Relaxed point defects in GdTiO3 (Pnma)

Each is one defect in a periodic cell, named by the atoms that it adds and removes. Nearby atoms may have rearranged, and its site needn't be the most stable one. Unless it was free, the lattice is the bulk crystal's, which may come from another functional.

One O vacancy (Gd16O47Ti16, net moment 96 μB), relaxed in r2SCAN+U:
79
Lattice="0 0 10.7807 -5.7465 7.6578 5.3904 0 -15.3156 -10.7807" pbc="T T T"
Ti -2.868 -11.488 -8.084
O -1.761 -11.065 -6.433
O -0.155 -13.366 -6.022
Gd -3.289 -9.579 -5.516
O -3.964 -7.25 -4.36
O -1.105 -11.915 -3.73
O -1.088 -7.257 -3.746
O -2.657 -9.576 -3.326
Gd -5.318 -5.779 -2.849
Ti -2.87 -11.488 -2.697
Ti -2.861 -7.666 -2.699
Ti -2.909 -3.813 -2.666
Gd -0.411 -9.587 -2.604
O -3.071 -5.744 -2.089
O -4.64 -8.08 -1.657
O -1.765 -11.064 -1.043
O -1.765 -8.085 -1.05
O -1.783 -3.402 -1.026
O -0.198 -13.4 -0.605
O -0.213 -5.739 -0.626
Gd -3.289 -9.573 -0.118
Gd -3.238 -1.863 -0.077
Ti -0.002 -11.476 0.01
Ti -5.732 -7.651 -0.001
Ti -0.004 -7.657 -0.002
Ti -5.703 -3.84 -0.017
Ti -0.002 -3.831 -0.001
Gd -2.463 -5.729 0.108
O -5.515 -1.946 0.559
O -3.972 -7.233 1.044
O -3.969 0.411 1.038
O -3.977 -4.269 1.074
O -1.106 -7.224 1.649
O -1.12 0.404 1.635
O -1.099 -11.906 1.662
O -1.103 -4.243 1.661
O -2.661 -9.572 2.072
O -2.676 -1.916 2.121
Gd -5.327 -5.739 2.593
Gd -5.326 1.911 2.579
Ti -2.869 -7.653 2.695
Ti -2.871 -3.841 2.713
Ti -2.871 0.009 2.709
Gd -0.433 -9.569 2.821
Gd -0.421 -1.922 2.818
O -3.079 -5.751 3.344
O -3.075 1.914 3.327
O -4.64 -8.087 3.73
O -4.645 -3.409 3.748
O -4.649 -0.425 3.734
O -4.643 4.249 3.736
O -1.756 -8.092 4.342
O -1.769 -3.412 4.364
O -1.755 -0.407 4.352
O -0.201 -5.744 4.766
Gd -3.294 -1.906 5.267
Ti -5.737 -7.665 5.38
Gd -2.445 -5.733 5.528
Gd -2.432 1.93 5.516
O -5.541 -1.906 6.025
O -5.548 5.741 6.012
O -3.971 0.432 6.422
O -3.975 3.409 6.429
O -3.989 -4.249 6.453
O -1.095 0.429 7.027
O -1.09 -4.252 7.053
O -2.678 -1.915 7.457
Gd -5.323 1.918 7.962
Ti -2.874 0.003 8.072
Gd -0.424 -1.926 8.196
O -3.076 1.915 8.707
O -4.636 -0.426 9.115
O -4.64 4.251 9.129
O -1.751 -0.406 9.713
Ti -5.735 0 10.763
Ti -5.741 3.827 10.786
Gd -2.448 1.919 10.897
O -5.535 5.744 11.402
O -3.971 3.404 11.826
